Relaxed structures: Fm-3m NbC(100) on Pm-3m YAg(100)

5 cells of NbC(100) on 4 of YAg(100), with [031] along [010]; the film is strained by +2.0% and +2.0% in the plane and −0.5% along its normal. The learned potential PET-MAD placed the film on the substrate, for up to three pairs of terminations. DFT then relaxed up to 6 Å on each side of the interface, with the rest of the substrate held and the rest of the film rigid, and the same atoms of each slab alone.

The interface (16 Ag, 30 C, 30 Nb and 16 Y atoms), relaxed in r2SCAN+rVV10:
92
Lattice="7.22 0 0 0 7.22 0 0 0 40.32" pbc="T T F"
Ag 1.807 1.807 7.026
Ag 5.417 1.807 7.026
Ag 1.807 5.417 7.026
Ag 5.417 5.417 7.026
Y 0 3.607 8.736
Y 3.61 3.607 8.736
Y 0 7.218 8.736
Y 3.61 7.218 8.736
Ag 1.808 1.808 10.56
Ag 5.418 1.808 10.56
Ag 1.808 5.418 10.56
Ag 5.418 5.418 10.56
Y 0 0 12.344
Y 3.61 0 12.344
Y 0 3.61 12.344
Y 3.61 3.61 12.344
Ag 1.805 1.805 14.149
Ag 5.415 1.805 14.149
Ag 1.805 5.415 14.149
Ag 5.415 5.415 14.149
Y 0.01 0.009 15.94
Y 3.599 3.597 15.941
Y 7.21 3.622 15.943
Y 3.618 7.207 15.939
Ag 1.805 1.802 17.419
Ag 5.412 5.417 17.419
Ag 5.417 1.803 17.721
Ag 1.808 5.415 17.898
Y 3.098 0.43 19.645
Y 0.519 3.173 19.645
Y 4.045 4.122 19.645
Y 6.79 6.699 19.645
C 5.419 1.798 21.897
C 2.551 0.351 22.048
C 1.066 3.247 22.048
C 3.971 4.666 22.048
C 6.867 6.151 22.048
Nb 0.369 1.097 22.243
Nb 3.248 2.501 22.244
Nb 6.121 3.969 22.243
Nb 1.809 5.41 22.193
Nb 4.716 6.848 22.244
Nb 2.537 0.35 24.332
C 0.371 1.08 24.327
Nb 5.419 1.798 24.347
C 3.246 2.517 24.327
Nb 1.079 3.247 24.332
C 6.137 3.971 24.327
Nb 3.97 4.679 24.332
C 1.809 5.409 24.296
Nb 6.867 6.138 24.332
C 4.7 6.846 24.327
Nb 0.366 1.086 26.544
C 5.418 1.798 26.549
Nb 3.253 2.512 26.544
Nb 6.133 3.965 26.544
Nb 1.808 5.409 26.542
Nb 4.705 6.853 26.544
C 2.529 0.355 26.556
C 1.088 3.242 26.556
C 3.975 4.688 26.556
C 6.862 6.128 26.556
Nb 2.531 0.355 28.765
C 0.365 1.077 28.765
Nb 5.419 1.799 28.765
C 3.253 2.521 28.765
Nb 1.087 3.243 28.765
C 6.141 3.965 28.765
Nb 3.975 4.687 28.765
C 1.809 5.409 28.765
Nb 6.863 6.131 28.765
C 4.697 6.853 28.765
C 2.532 0.355 31.012
Nb 0.366 1.077 30.951
C 5.42 1.799 31.012
Nb 3.254 2.521 30.951
C 1.088 3.243 31.012
Nb 6.142 3.965 30.951
C 3.976 4.687 31.012
Nb 1.81 5.409 30.951
C 6.864 6.131 31.012
Nb 4.698 6.853 30.951
Nb 2.533 0.358 33.059
Nb 5.421 1.802 33.059
Nb 1.089 3.246 33.059
Nb 3.977 4.69 33.059
Nb 6.865 6.134 33.059
C 0.368 1.076 33.26
C 3.256 2.52 33.26
C 6.144 3.964 33.26
C 1.812 5.408 33.26
C 4.7 6.852 33.26

The strained slab of Fm-3m NbC(100) alone (30 C and 30 Nb atoms), relaxed in r2SCAN+rVV10:
60
Lattice="7.22 0 0 0 7.22 0 0 0 25.6" pbc="T T F"
C 2.532 0.353 7.234
C 5.42 1.797 7.234
C 1.088 3.241 7.234
C 3.976 4.685 7.234
C 6.864 6.129 7.234
Nb 0.366 1.075 7.39
Nb 3.254 2.519 7.39
Nb 6.142 3.964 7.39
Nb 1.81 5.407 7.39
Nb 4.698 6.851 7.39
C 0.366 1.075 9.444
C 3.254 2.519 9.444
C 6.142 3.963 9.444
C 1.81 5.407 9.444
C 4.698 6.851 9.444
Nb 2.532 0.353 9.512
Nb 5.42 1.797 9.512
Nb 1.088 3.241 9.512
Nb 3.976 4.685 9.512
Nb 6.864 6.129 9.512
C 2.532 0.353 11.719
Nb 0.365 1.075 11.678
C 5.42 1.798 11.719
Nb 3.253 2.519 11.678
C 1.088 3.241 11.719
Nb 6.141 3.964 11.678
C 3.976 4.686 11.719
Nb 1.809 5.407 11.678
C 6.864 6.13 11.719
Nb 4.697 6.851 11.678
Nb 2.532 0.353 13.916
C 0.366 1.075 13.916
Nb 5.42 1.797 13.916
C 3.254 2.519 13.916
Nb 1.088 3.241 13.916
C 6.142 3.963 13.916
Nb 3.976 4.685 13.916
C 1.81 5.407 13.916
Nb 6.864 6.129 13.916
C 4.698 6.851 13.916
Nb 0.367 1.076 16.103
Nb 3.255 2.52 16.103
Nb 6.143 3.964 16.103
Nb 1.811 5.408 16.103
Nb 4.699 6.852 16.103
C 2.534 0.353 16.164
C 5.422 1.798 16.164
C 1.09 3.241 16.164
C 3.978 4.686 16.164
C 6.866 6.13 16.164
Nb 2.534 0.357 18.211
Nb 5.422 1.801 18.211
Nb 1.09 3.245 18.211
Nb 3.978 4.689 18.211
Nb 6.866 6.133 18.211
C 0.37 1.075 18.412
C 3.258 2.519 18.412
C 6.146 3.963 18.412
C 1.814 5.407 18.412
C 4.702 6.851 18.412

The interface (16 Ag, 30 C, 30 Nb and 16 Y atoms), relaxed in r2SCAN+rVV10:
92
Lattice="7.22 0 0 0 7.22 0 0 0 40.32" pbc="T T F"
Y 0.004 0.003 7.357
Y 3.614 0.003 7.357
Y 0.004 3.613 7.357
Y 3.614 3.613 7.357
Ag 1.807 1.808 9.009
Ag 5.417 1.808 9.009
Ag 1.807 5.418 9.009
Ag 5.417 5.418 9.009
Y 0 0 10.88
Y 3.61 0 10.88
Y 0 3.61 10.88
Y 3.61 3.61 10.88
Ag 1.805 1.805 12.677
Ag 5.415 1.805 12.677
Ag 1.805 5.415 12.677
Ag 5.415 5.415 12.677
Y 0 0 14.482
Y 3.61 0 14.482
Y 0 3.61 14.482
Y 3.61 3.61 14.482
Ag 1.531 2.054 16.48
Ag 5.665 2.075 16.478
Ag 1.553 5.139 16.483
Ag 5.687 5.163 16.481
Y 3.608 7.218 17.516
Y 3.611 3.607 18.042
Y 7.218 7.219 18.042
Y 0.002 3.607 19.087
Ag 2.011 1.29 19.642
Ag 4.903 1.595 19.642
Ag 2.317 5.62 19.64
Ag 5.206 5.924 19.64
C 0.004 3.608 21.702
C 1.433 0.717 21.816
C 4.333 2.179 21.816
C 2.896 5.037 21.815
C 5.795 6.499 21.814
Nb 6.579 1.436 21.939
Nb 2.177 2.964 21.939
Nb 5.053 4.253 21.94
Nb 0.648 5.779 21.94
Nb 3.614 7.217 21.956
C 6.516 1.444 24.036
C 2.168 2.899 24.036
Nb 0.005 3.607 24.047
C 5.061 4.317 24.036
C 0.713 5.772 24.036
Nb 1.471 0.711 24.068
Nb 4.328 2.141 24.069
Nb 2.901 5.075 24.068
Nb 5.758 6.505 24.068
C 3.615 7.218 24.05
C 1.446 0.722 26.279
Nb 6.505 1.441 26.272
C 4.339 2.167 26.279
Nb 2.169 2.888 26.272
C 0.005 3.608 26.273
Nb 5.059 4.328 26.272
C 2.89 5.05 26.279
Nb 0.726 5.774 26.271
C 5.782 6.494 26.279
Nb 3.614 7.218 26.277
Nb 1.449 0.72 28.485
C 6.503 1.442 28.485
Nb 4.337 2.164 28.485
C 2.171 2.886 28.485
Nb 0.005 3.608 28.485
C 5.059 4.33 28.485
Nb 2.893 5.052 28.485
C 0.727 5.774 28.485
Nb 5.781 6.496 28.485
C 3.615 7.218 28.485
C 1.45 0.72 30.733
Nb 6.504 1.443 30.672
C 4.338 2.164 30.733
Nb 2.172 2.887 30.672
C 0.006 3.608 30.733
Nb 5.06 4.331 30.672
C 2.894 5.052 30.733
Nb 0.728 5.775 30.672
C 5.782 6.496 30.733
Nb 3.616 7.219 30.672
Nb 1.451 0.724 32.779
Nb 4.339 2.168 32.779
Nb 0.007 3.612 32.779
Nb 2.895 5.056 32.779
Nb 5.783 6.5 32.779
C 6.506 1.442 32.981
C 2.174 2.885 32.981
C 5.062 4.33 32.981
C 0.73 5.774 32.981
C 3.618 7.218 32.981
